Relaxed structures from a DFT study of interstitial H in amorphous In-Ga-Zn oxide (In:Ga:Zn = 3:1:1)

They can include metastable forms and reference structures, such as a clean host or a free molecule. Learned potentials proposed many of the starting structures, and made any amorphous part.

A periodic cell (Ga14HIn42O98Zn14, charge +1), relaxed in HSE06:
169
Lattice="13.0071 0 0 0 13.0071 0 0 0 13.0071" pbc="T T T"
O 11.856 0.737 0.007
O 3.188 5.792 0.014
O 2.288 8.452 0.025
O 8.182 8.309 0.243
O 3.668 11.201 0.209
O 6.443 10.472 0.304
O 10.354 5.68 0.479
Ga 5.032 5.978 0.535
Ga 11.653 7.019 0.606
Zn 11.554 10.306 0.606
O 6.945 5.441 0.748
Ga 1.811 6.794 0.699
Zn 8.43 10.309 0.66
O 8.939 0.613 0.772
Ga 8.068 2.171 0.861
In 3.276 3.413 0.91
In 1.88 10.294 0.929
In 12.613 2.386 0.971
O 1.221 3.719 1.031
O 5.452 7.669 1.241
O 1.585 12.561 1.231
Ga 3.238 0.358 1.389
Ga 5.094 10.953 1.389
O 6.308 2.211 1.503
O 12.056 8.639 1.494
In 7.489 7.24 1.943
O 4.506 4.772 2.005
O 11.612 11.731 2.065
O 8.632 3.333 2.244
O 4.779 12.633 2.208
Zn 10.038 12.996 2.188
O 11.757 3.624 2.36
In 6.576 4.159 2.362
In 10.101 4.947 2.423
O 8.903 11.181 2.359
O 1.79 6.606 2.497
O 3.431 1.934 2.584
O 11.933 6.341 2.637
O 1.207 10.108 2.824
O 4.455 10.08 2.845
In 0.432 4.923 2.914
O 9.156 6.702 2.993
O 0.302 1.516 3.079
In 0.442 12.163 3.108
Ga 12.271 8.055 3.235
In 5.535 1.362 3.262
In 3.496 5.829 3.483
O 6.463 5.979 3.472
O 7.497 8.929 3.48
Zn 10.577 10.87 3.513
O 10.315 1.094 3.779
Ga 2.023 1.697 3.816
O 2.123 4.187 3.865
O 2.291 12.833 3.853
O 7.28 0.38 4.05
In 7.642 11.239 3.992
In 5.528 8.726 4.108
Zn 2.147 9.002 4.129
O 10.976 9.101 4.127
In 8.629 2.336 4.242
In 11.807 2.6 4.23
O 6.546 3.128 4.275
In 3.969 11.671 4.292
O 3.698 7.768 4.364
O 9.927 4.039 4.464
In 9.199 8.054 4.537
O 0.36 8.114 4.776
O 12.245 11.678 4.791
O 12.542 4.524 4.99
O 4.788 0.545 5.135
O 5.871 10.674 5.066
O 9.348 11.494 5.14
In 6.282 5.101 5.294
O 4.212 5.26 5.374
O 2.848 10.343 5.365
Zn 10.845 12.951 5.45
O 1.97 2.065 5.608
Ga 10.878 5.101 5.658
In 12.404 9.86 5.703
O 10.439 6.877 5.769
O 6.082 7.434 5.889
In 2.213 4.266 5.956
In 6.851 0.655 6.141
O 11.818 1.687 6.099
O 8.636 1.706 6.241
O 8.622 8.989 6.393
O 2.008 6.324 6.525
In 3.935 7.13 6.459
In 3.596 1.224 6.753
Ga 0.594 7.389 6.76
Zn 5.54 10.701 7.02
Zn 0.411 1.91 7.146
O 6.898 4.578 7.131
O 0.755 9.155 7.147
Ga 7.298 7.965 7.158
In 9.152 11.093 7.21
O 3.657 3.39 7.3
O 11.033 9.929 7.261
O 10.454 4.484 7.362
In 2.414 10.454 7.368
O 7.074 12.018 7.415
O 10.572 12.699 7.489
In 10.29 1.85 7.623
O 0.882 3.91 7.607
In 10.307 7.905 7.636
O 4.077 11.977 7.624
O 5.606 1.49 7.662
O 3.735 8.823 7.715
H 5.9 5.946 7.925
O 0.951 11.833 7.949
O 12.295 6.815 7.973
O 8.435 6.84 8.055
O 2.039 1.381 8.223
O 6.351 9.185 8.22
Zn 12.046 11.539 8.198
In 5.522 3.525 8.305
O 5.031 6.237 8.254
In 12.16 4.564 8.532
In 8.522 4.818 8.581
O 12.04 2.378 8.86
O 9.183 2.882 8.998
In 2.293 3.286 9.024
In 5.646 12.881 9.026
In 4.792 8.025 9.34
O 8.848 10.728 9.263
In 1.91 12.819 9.539
O 10.346 8.338 9.69
Ga 7.254 10.034 9.668
O 6.906 4.03 9.802
O 4.188 3.301 9.921
O 3.14 6.899 10.137
O 12.013 11 10.055
O 5.931 11.177 10.166
In 12.149 7.419 10.288
O 3.905 0.14 10.362
O 11.938 5.377 10.412
O 2.206 10.884 10.402
In 8.282 1.967 10.548
O 0.839 8.548 10.545
Zn 10.288 10.313 10.498
O 6.45 1.093 10.581
O 7.306 8.542 10.716
O 9.97 0.771 10.777
In 11.861 1.638 10.822
O 1.827 4.24 10.762
Ga 0.48 10.336 10.819
O 0.66 0.612 10.942
O 8.925 5.602 10.874
In 3.749 5.127 11.055
O 4.324 9.061 11.137
Ga 2.552 8.224 11.224
In 4.136 11.197 11.212
In 4.742 1.906 11.437
In 9.134 7.618 11.42
In 7.083 4.825 11.716
O 5.562 6.38 11.681
Zn 10.47 4.716 11.809
Zn 0.345 4.633 11.875
O 11.876 3.319 12.118
O 11.099 7.933 12.069
O 8.213 3.097 12.288
O 4.865 3.814 12.423
In 6.097 8.532 12.43
Zn 10.055 12.799 12.417
O 9.983 10.826 12.459
O 0.275 10.74 12.621
Zn 0.468 12.742 12.644
O 0.25 6.3 12.908
O 3.416 1.49 12.965

A periodic cell (Ga14HIn42O98Zn14, charge +1), relaxed in r2SCAN:
169
Lattice="13.0071 0 0 0 13.0071 0 0 0 13.0071" pbc="T T T"
O 3.18 5.828 0.006
O 2.308 8.531 0.011
O 11.863 0.746 0.054
O 3.671 11.284 0.218
O 8.174 8.375 0.255
O 6.438 10.538 0.331
O 10.329 5.766 0.494
Ga 5.027 6.011 0.493
Ga 11.652 7.086 0.633
Zn 11.543 10.347 0.617
O 6.933 5.509 0.714
Ga 1.834 6.879 0.692
Zn 8.418 10.357 0.688
O 8.926 0.666 0.836
Ga 8.068 2.235 0.857
In 3.254 3.484 0.916
O 1.192 3.796 1.032
In 1.886 10.345 0.962
In 12.608 2.398 1.053
O 5.409 7.716 1.185
O 1.576 12.604 1.251
Ga 3.243 0.397 1.405
Ga 5.079 10.992 1.423
O 6.304 2.268 1.484
O 12.058 8.7 1.524
In 7.45 7.316 1.948
O 4.49 4.824 2
O 11.603 11.749 2.095
Zn 10.048 0.014 2.221
O 8.636 3.418 2.224
O 4.784 12.679 2.241
In 6.554 4.229 2.348
O 11.762 3.698 2.412
O 8.896 11.227 2.368
In 10.103 5.026 2.452
O 1.821 6.673 2.499
O 3.437 1.998 2.589
O 11.929 6.405 2.675
In 0.445 5 2.883
O 1.18 10.11 2.862
O 4.39 10.101 2.858
O 9.12 6.762 3.013
O 0.297 1.572 3.1
In 0.442 12.194 3.13
In 5.535 1.427 3.285
Ga 12.296 8.126 3.265
O 6.384 6.079 3.448
In 3.523 5.869 3.527
O 7.462 9.001 3.477
Zn 10.562 10.88 3.53
O 10.357 1.145 3.776
Ga 2.034 1.755 3.812
O 2.298 12.889 3.843
O 2.084 4.222 3.882
In 7.605 11.312 4.002
O 7.29 0.458 4.08
In 8.621 2.381 4.162
O 6.542 3.205 4.246
In 5.493 8.756 4.153
Zn 2.167 9.02 4.159
O 10.988 9.13 4.187
In 11.806 2.675 4.285
In 3.956 11.719 4.346
O 9.916 4.091 4.483
O 3.674 7.784 4.468
In 9.168 8.116 4.558
O 0.373 8.121 4.82
O 12.27 11.73 4.825
O 12.503 4.578 5.15
O 5.83 10.713 5.086
O 9.359 11.545 5.107
O 4.797 0.608 5.163
In 6.337 5.203 5.306
O 4.241 5.23 5.396
O 2.767 10.406 5.397
Zn 10.847 12.982 5.43
O 1.966 2.085 5.614
In 12.479 9.919 5.744
Ga 10.791 5.108 5.751
O 10.303 6.864 5.849
O 6.109 7.447 5.881
In 2.103 4.285 5.987
O 11.833 1.71 6.148
O 8.706 1.816 6.146
In 6.894 0.812 6.225
O 8.583 9.076 6.391
O 1.982 6.294 6.599
In 3.972 7.026 6.596
In 3.635 1.265 6.805
Ga 0.571 7.377 6.772
Zn 0.491 1.849 7.021
O 7.096 4.434 7.016
Zn 5.53 10.795 7.056
Ga 7.243 8.053 7.175
O 0.745 9.129 7.227
In 9.132 11.119 7.173
O 3.572 3.458 7.324
O 11.041 9.97 7.263
In 2.447 10.41 7.437
O 7.066 12.064 7.373
O 10.252 4.418 7.491
O 10.601 12.689 7.46
In 10.214 1.829 7.606
O 5.593 1.642 7.711
O 0.768 3.816 7.69
In 10.31 7.999 7.662
O 4.064 12.035 7.663
O 3.741 8.774 7.784
O 12.237 6.782 7.968
O 0.949 11.812 7.961
O 1.997 1.393 8.22
In 5.47 3.886 8.227
O 8.411 7.047 8.153
O 6.32 9.275 8.227
Zn 12.045 11.562 8.203
O 5.079 6.123 8.282
In 8.458 5.056 8.534
In 12.083 4.591 8.59
O 8.448 1.139 8.7
H 8.829 0.293 8.997
In 5.733 0.026 9.074
O 11.55 2.551 9.067
In 2.286 3.291 9.063
O 8.849 10.845 9.271
In 4.852 7.871 9.386
In 1.912 12.822 9.538
O 7.217 3.832 9.728
O 10.374 8.43 9.722
Ga 7.25 10.105 9.654
O 4.259 3.411 9.901
O 11.988 11.123 10.089
O 3.042 6.95 10.167
O 5.974 11.289 10.178
In 12.156 7.451 10.341
O 3.878 0.212 10.35
O 11.93 5.41 10.487
O 0.808 8.629 10.544
Zn 10.276 10.382 10.513
O 2.208 10.892 10.454
In 8.197 1.998 10.599
O 7.321 8.612 10.711
O 6.394 1.076 10.831
O 1.822 4.176 10.848
O 8.934 5.667 10.836
Ga 0.443 10.407 10.846
O 0.655 0.677 10.937
O 9.919 0.859 10.922
In 11.824 1.673 10.946
In 3.71 5.187 11.032
O 4.356 9.111 11.104
Ga 2.549 8.361 11.188
In 4.174 11.264 11.209
In 9.14 7.695 11.44
In 4.672 1.971 11.46
O 5.577 6.409 11.569
In 7.091 4.856 11.678
Zn 10.452 4.75 11.861
Zn 0.358 4.647 11.975
O 11.105 8.024 12.111
O 11.856 3.373 12.226
O 8.302 3.204 12.303
O 4.895 3.896 12.423
In 6.089 8.618 12.414
O 9.97 10.863 12.48
Zn 10.028 12.816 12.498
Zn 0.501 12.797 12.643
O 0.259 10.798 12.652
O 0.252 6.364 12.935
O 3.333 1.557 12.981

A periodic cell (Ga14HIn42O98Zn14, charge +1), relaxed in HSE06:
169
Lattice="13.0071 0 0 0 13.0071 0 0 0 13.0071" pbc="T T T"
O 3.193 5.864 0.009
O 2.288 8.535 0.013
O 11.876 0.784 0.064
O 3.68 11.257 0.205
O 8.179 8.363 0.26
O 6.435 10.527 0.328
O 10.356 5.75 0.507
Ga 5.038 5.994 0.495
Ga 11.659 7.08 0.628
Zn 11.545 10.352 0.621
O 6.933 5.482 0.723
Ga 1.838 6.881 0.704
Zn 8.411 10.359 0.691
O 8.922 0.671 0.85
Ga 8.05 2.229 0.873
In 3.259 3.467 0.944
In 1.891 10.358 0.939
In 12.613 2.427 1.051
O 1.209 3.789 1.068
O 5.438 7.7 1.168
O 1.582 12.603 1.245
Ga 3.237 0.405 1.42
Ga 5.082 11 1.413
O 6.298 2.257 1.525
O 12.028 8.689 1.531
In 7.458 7.299 1.947
O 4.485 4.831 2.014
O 11.591 11.752 2.102
Zn 10.033 0.021 2.243
O 8.63 3.41 2.232
O 4.778 12.684 2.236
O 11.762 3.694 2.422
In 6.549 4.217 2.358
O 8.875 11.228 2.388
In 10.1 5.018 2.453
O 1.814 6.671 2.502
O 3.424 1.989 2.612
O 11.934 6.386 2.682
O 1.206 10.126 2.831
In 0.444 4.994 2.89
O 4.427 10.118 2.862
O 9.137 6.766 2.998
O 0.29 1.571 3.116
In 0.438 12.173 3.116
In 5.535 1.419 3.31
Ga 12.264 8.102 3.265
In 3.503 5.876 3.522
O 6.438 6.046 3.452
O 7.46 8.976 3.485
Zn 10.548 10.861 3.524
O 10.342 1.152 3.798
Ga 2.021 1.715 3.825
O 2.283 12.863 3.843
O 2.071 4.269 3.912
In 7.612 11.323 4.027
O 7.283 0.46 4.122
Zn 2.166 9.028 4.146
In 8.616 2.392 4.181
In 5.5 8.775 4.158
O 10.961 9.11 4.183
In 11.796 2.671 4.289
O 6.539 3.195 4.255
In 3.963 11.721 4.332
O 3.691 7.788 4.442
O 9.899 4.095 4.478
In 9.145 8.099 4.559
O 0.36 8.135 4.8
O 12.275 11.701 4.811
O 5.849 10.721 5.08
O 9.362 11.534 5.119
O 4.777 0.598 5.159
O 12.468 4.559 5.156
In 6.32 5.195 5.299
O 4.239 5.246 5.383
O 2.815 10.397 5.386
Zn 10.868 12.967 5.428
O 1.994 2.096 5.614
Ga 10.773 5.109 5.744
In 12.44 9.892 5.723
O 10.274 6.859 5.851
O 6.104 7.456 5.874
In 2.137 4.299 5.994
O 11.845 1.701 6.148
O 8.715 1.838 6.165
In 6.92 0.821 6.254
O 8.573 9.064 6.398
O 1.988 6.311 6.579
In 3.975 7.042 6.568
In 3.649 1.278 6.802
Ga 0.581 7.391 6.771
Zn 0.513 1.879 7.01
O 7.069 4.447 7.012
Zn 5.548 10.816 7.047
Ga 7.228 8.049 7.182
O 0.744 9.15 7.185
In 9.139 11.106 7.176
O 3.59 3.468 7.326
O 11.034 9.947 7.255
In 2.444 10.425 7.404
O 7.082 12.072 7.375
O 10.258 4.451 7.497
O 10.613 12.667 7.456
In 10.239 1.793 7.608
O 5.594 1.635 7.705
O 0.792 3.834 7.693
In 10.291 7.988 7.658
O 4.074 12.038 7.664
O 3.702 8.77 7.768
O 12.241 6.796 7.947
O 0.97 11.813 7.968
O 8.399 7.036 8.149
O 2.024 1.404 8.224
In 5.472 3.91 8.24
O 6.301 9.265 8.234
Zn 12.064 11.53 8.199
O 5.072 6.15 8.257
In 8.456 5.05 8.497
In 12.091 4.597 8.566
O 8.479 1.151 8.707
H 8.827 0.295 9.003
In 5.681 0.024 9.073
O 11.552 2.564 9.054
In 2.31 3.3 9.054
O 8.833 10.832 9.261
In 4.794 7.88 9.353
In 1.903 12.834 9.541
O 7.247 3.86 9.723
O 10.369 8.417 9.713
Ga 7.23 10.107 9.653
O 4.276 3.423 9.903
O 11.994 11.075 10.076
O 3.048 6.925 10.185
O 5.951 11.291 10.17
In 12.152 7.469 10.315
O 3.861 0.207 10.361
O 11.968 5.431 10.452
O 0.817 8.62 10.547
Zn 10.265 10.391 10.508
O 2.198 10.918 10.466
In 8.172 1.999 10.592
O 7.342 8.641 10.737
O 6.364 1.095 10.794
O 1.844 4.165 10.834
Ga 0.452 10.397 10.85
O 0.616 0.661 10.916
O 9.917 0.908 10.943
In 11.82 1.699 10.942
O 8.958 5.685 10.863
In 3.717 5.172 11.062
O 4.352 9.091 11.094
Ga 2.549 8.327 11.206
In 4.158 11.248 11.2
In 9.145 7.707 11.444
In 4.655 1.97 11.466
O 5.593 6.36 11.579
In 7.141 4.88 11.681
Zn 10.509 4.8 11.844
Zn 0.38 4.668 11.943
O 11.111 7.995 12.094
O 11.887 3.391 12.208
O 8.222 3.17 12.304
In 6.098 8.612 12.414
O 4.824 3.866 12.456
O 9.968 10.878 12.481
Zn 10.025 12.843 12.504
O 0.257 10.801 12.65
Zn 0.488 12.805 12.642
O 0.262 6.356 12.948
O 3.339 1.547 12.995

A periodic cell (Ga14HIn42O98Zn14, charge -1), relaxed in r2SCAN:
169
Lattice="13.0071 0 0 0 13.0071 0 0 0 13.0071" pbc="T T T"
O 3.691 11.313 0.215
O 8.123 8.343 0.292
O 6.433 10.529 0.33
O 10.29 5.674 0.493
Ga 4.95 6.026 0.516
Ga 1.742 6.911 0.536
Zn 11.526 10.343 0.618
O 6.872 5.5 0.71
Ga 11.58 7.033 0.662
Zn 8.411 10.312 0.704
O 8.924 0.648 0.795
Ga 8.083 2.229 0.841
O 1.101 3.725 0.785
In 3.201 3.489 0.918
In 1.868 10.373 0.868
In 12.524 2.301 0.969
O 5.375 7.709 1.245
O 1.579 12.642 1.203
Ga 3.265 0.397 1.301
O 6.303 2.251 1.428
Ga 5.087 10.977 1.436
O 12.137 8.692 1.461
O 4.442 4.856 2.015
In 7.441 7.282 1.988
O 11.62 11.741 2.102
O 4.776 12.666 2.218
Zn 10.028 12.978 2.189
O 8.611 3.372 2.253
O 11.716 3.64 2.325
In 6.514 4.195 2.33
O 1.738 6.61 2.33
O 8.905 11.205 2.374
O 3.485 1.947 2.487
In 10.059 4.98 2.457
O 11.904 6.384 2.594
In 0.409 4.938 2.777
O 1.352 10.264 2.799
O 4.446 10.119 2.898
O 0.248 1.514 2.993
O 9.174 6.78 3.006
In 5.534 1.404 3.227
Ga 12.307 8.116 3.192
In 0.476 12.215 3.159
O 2.042 3.897 3.531
In 3.351 5.87 3.532
O 6.531 5.987 3.453
O 7.478 8.979 3.528
Zn 10.607 10.877 3.562
Ga 1.999 1.914 3.717
O 10.296 1.094 3.773
O 2.278 0.006 3.896
In 7.621 11.271 4.013
O 7.262 0.411 4.068
Zn 2.201 9.078 4.122
O 10.959 9.087 4.12
In 8.613 2.358 4.247
In 11.797 2.601 4.202
O 6.53 3.134 4.237
In 5.509 8.771 4.208
In 3.918 11.77 4.319
O 9.955 4.072 4.487
O 3.69 7.811 4.467
In 9.203 8.066 4.612
O 0.46 8.28 4.578
H 1.788 6.007 4.809
O 12.275 11.627 4.847
O 12.594 4.513 4.946
O 5.839 10.737 5.123
O 9.358 11.488 5.145
O 4.758 0.65 5.152
O 4.26 5.247 5.315
In 6.337 5.157 5.306
O 2.753 10.471 5.385
Zn 10.873 12.926 5.451
O 1.846 2.227 5.565
Ga 10.951 5.115 5.69
In 12.482 9.727 5.725
In 1.85 4.467 5.84
O 10.534 6.9 5.844
O 6.157 7.412 5.885
O 11.8 1.669 6.072
In 6.778 0.779 6.176
O 8.64 1.717 6.253
O 8.634 8.974 6.473
In 3.995 6.988 6.581
In 3.567 1.557 6.658
O 7.06 4.344 7.004
Zn 0.383 1.915 7.121
Zn 5.576 10.685 7.083
O 3.515 3.624 7.232
Ga 7.295 7.902 7.239
In 9.142 11.096 7.212
O 2.146 6.23 7.262
O 0.837 9.101 7.257
O 11.095 9.921 7.281
O 10.484 4.44 7.35
In 2.507 10.426 7.421
O 7.073 12.107 7.421
O 10.572 12.702 7.484
In 10.276 1.867 7.618
O 0.668 3.91 7.559
O 5.502 1.652 7.681
Ga 0.896 7.386 7.717
In 10.354 7.916 7.736
O 3.812 8.792 7.733
O 4.124 11.862 7.766
O 8.494 6.818 8.096
O 0.975 11.751 8.075
O 2.04 1.446 8.183
In 5.39 3.97 8.247
O 6.393 9.202 8.242
Zn 12.037 11.555 8.18
O 5.149 6.182 8.277
O 12.298 6.784 8.34
In 8.481 4.796 8.557
In 12.05 4.486 8.719
O 12.036 2.277 8.881
In 2.196 3.441 8.92
In 5.613 12.973 8.987
O 9.313 2.957 9.098
O 8.867 10.733 9.259
In 4.87 7.898 9.393
In 1.952 12.86 9.513
Ga 7.255 10.079 9.685
O 6.877 3.94 9.794
O 10.339 8.359 9.792
O 4.074 3.469 9.887
O 2.991 7.112 10.122
O 11.919 11.172 10.081
O 6.037 11.317 10.202
O 3.859 0.17 10.368
O 0.672 8.607 10.432
In 8.197 2.038 10.518
Zn 10.268 10.292 10.528
O 2.247 10.654 10.533
O 6.382 1.127 10.634
O 1.614 4.44 10.619
O 11.691 5.28 10.575
In 12.082 7.314 10.566
O 7.287 8.582 10.737
O 9.835 0.739 10.766
In 11.773 1.533 10.827
Ga 0.37 10.399 10.772
O 0.665 0.596 10.924
O 8.793 5.628 10.9
In 3.571 5.285 10.994
Ga 2.502 8.615 11.05
O 4.43 9.145 11.107
In 4.237 11.257 11.223
In 4.678 2.043 11.368
In 9.056 7.615 11.459
O 5.457 6.468 11.613
In 6.947 4.848 11.682
Zn 10.239 4.569 11.894
Zn 0.24 4.534 11.971
O 11.745 3.215 12.152
O 10.963 8.03 12.213
O 8.3 3.196 12.284
O 4.838 3.928 12.39
Zn 9.948 12.777 12.404
In 6.055 8.581 12.45
O 9.938 10.824 12.482
O 0.216 10.776 12.592
Zn 0.472 12.764 12.63
O 0.151 6.399 12.762
O 3.36 1.576 12.891
O 2.266 8.563 12.906
O 11.782 0.633 12.966
O 3.101 5.798 12.99

A periodic cell (Ga14HIn42O98Zn14, charge -1), relaxed in HSE06:
169
Lattice="13.0071 0 0 0 13.0071 0 0 0 13.0071" pbc="T T T"
O 3.707 11.278 0.192
O 8.136 8.329 0.315
O 6.438 10.513 0.341
O 10.32 5.672 0.52
Ga 4.972 6.016 0.52
Ga 1.762 6.905 0.554
Zn 11.534 10.358 0.622
O 6.878 5.48 0.72
Ga 11.599 7.031 0.657
Zn 8.409 10.313 0.707
O 8.932 0.655 0.8
Ga 8.073 2.224 0.849
O 1.128 3.71 0.797
In 1.887 10.388 0.849
In 3.218 3.487 0.913
In 12.536 2.332 0.976
O 5.4 7.699 1.237
O 1.595 12.649 1.186
Ga 3.261 0.424 1.315
Ga 5.089 10.991 1.424
O 6.307 2.243 1.459
O 12.081 8.688 1.474
O 4.444 4.851 2.021
In 7.444 7.27 1.996
O 11.614 11.75 2.111
O 4.768 12.68 2.199
Zn 10.011 12.982 2.209
O 8.614 3.368 2.256
O 11.728 3.647 2.341
In 6.516 4.183 2.332
O 1.748 6.593 2.342
O 8.892 11.204 2.396
O 3.478 1.961 2.495
In 10.062 4.976 2.465
O 11.909 6.378 2.616
In 0.408 4.946 2.805
O 1.372 10.284 2.771
O 4.478 10.15 2.906
O 0.238 1.518 3.005
O 9.161 6.759 3.025
In 0.477 12.212 3.143
In 5.532 1.397 3.238
Ga 12.268 8.11 3.198
In 3.348 5.865 3.527
O 6.544 5.962 3.451
O 7.471 8.96 3.543
O 2.023 3.898 3.555
Zn 10.597 10.865 3.557
Ga 1.986 1.918 3.72
O 10.285 1.103 3.787
O 2.27 0.009 3.875
In 7.622 11.27 4.033
O 7.243 0.398 4.085
Zn 2.194 9.09 4.113
O 10.929 9.078 4.131
In 11.787 2.6 4.208
O 6.531 3.125 4.233
In 5.505 8.788 4.213
In 8.606 2.362 4.254
In 3.911 11.782 4.306
O 3.696 7.813 4.445
O 9.952 4.061 4.489
In 9.18 8.054 4.618
O 0.44 8.315 4.558
H 1.77 6.005 4.809
O 12.276 11.621 4.832
O 12.574 4.502 4.968
O 4.74 0.649 5.15
O 5.852 10.734 5.125
O 9.35 11.479 5.159
In 6.31 5.155 5.29
O 4.247 5.255 5.303
O 2.773 10.48 5.373
Zn 10.878 12.919 5.448
O 1.859 2.233 5.572
Ga 10.932 5.113 5.69
In 12.453 9.731 5.712
In 1.843 4.474 5.843
O 10.504 6.892 5.843
O 6.145 7.414 5.879
O 11.798 1.674 6.079
In 6.779 0.774 6.181
O 8.636 1.706 6.244
O 8.617 8.952 6.486
In 3.981 6.992 6.555
In 3.58 1.598 6.651
O 7.022 4.346 6.98
Zn 0.392 1.938 7.112
Zn 5.594 10.692 7.084
O 3.523 3.646 7.24
O 2.129 6.258 7.232
Ga 7.27 7.883 7.248
O 0.826 9.124 7.223
In 9.147 11.088 7.215
O 11.083 9.905 7.27
O 10.472 4.468 7.363
In 2.508 10.431 7.398
O 7.075 12.111 7.421
O 10.584 12.684 7.482
In 10.274 1.824 7.619
O 0.686 3.92 7.579
O 5.491 1.631 7.665
Ga 0.869 7.406 7.657
In 10.319 7.908 7.726
O 3.775 8.778 7.713
O 4.132 11.821 7.793
O 8.474 6.791 8.087
O 0.998 11.744 8.094
O 2.057 1.462 8.182
Zn 12.05 11.524 8.188
In 5.387 4.013 8.259
O 5.138 6.208 8.252
O 12.285 6.804 8.302
O 6.376 9.181 8.263
In 8.469 4.764 8.493
In 12.048 4.491 8.696
O 12.003 2.303 8.889
In 2.219 3.448 8.925
O 9.234 2.905 9.026
In 5.595 12.969 8.982
O 8.852 10.733 9.247
In 4.814 7.91 9.359
In 1.956 12.878 9.504
Ga 7.244 10.08 9.69
O 6.886 4.007 9.78
O 10.318 8.351 9.776
O 4.097 3.475 9.883
O 11.93 11.122 10.077
O 3.004 7.094 10.155
O 6.034 11.328 10.204
O 3.849 0.154 10.368
O 0.673 8.587 10.449
In 8.197 2.033 10.517
O 11.752 5.298 10.547
In 12.064 7.333 10.512
Zn 10.254 10.296 10.52
O 6.37 1.155 10.591
O 1.669 4.402 10.643
O 2.253 10.613 10.556
O 9.856 0.777 10.782
In 11.787 1.565 10.837
O 7.333 8.623 10.78
Ga 0.381 10.377 10.784
O 0.645 0.577 10.899
In 3.597 5.276 11.021
O 8.829 5.635 10.953
Ga 2.504 8.6 11.069
O 4.45 9.127 11.096
In 4.231 11.236 11.203
In 4.679 2.045 11.362
In 9.064 7.621 11.48
O 5.482 6.446 11.632
In 6.982 4.861 11.684
Zn 10.309 4.627 11.89
Zn 0.285 4.549 11.975
O 11.772 3.24 12.148
O 10.984 7.996 12.185
O 8.233 3.159 12.277
O 4.821 3.915 12.394
Zn 9.964 12.797 12.411
In 6.068 8.574 12.451
O 9.94 10.837 12.484
O 0.225 10.78 12.597
Zn 0.471 12.769 12.623
O 0.172 6.382 12.808
O 3.386 1.578 12.894
O 2.26 8.561 12.918
O 11.809 0.675 12.974
O 3.123 5.811 13.001
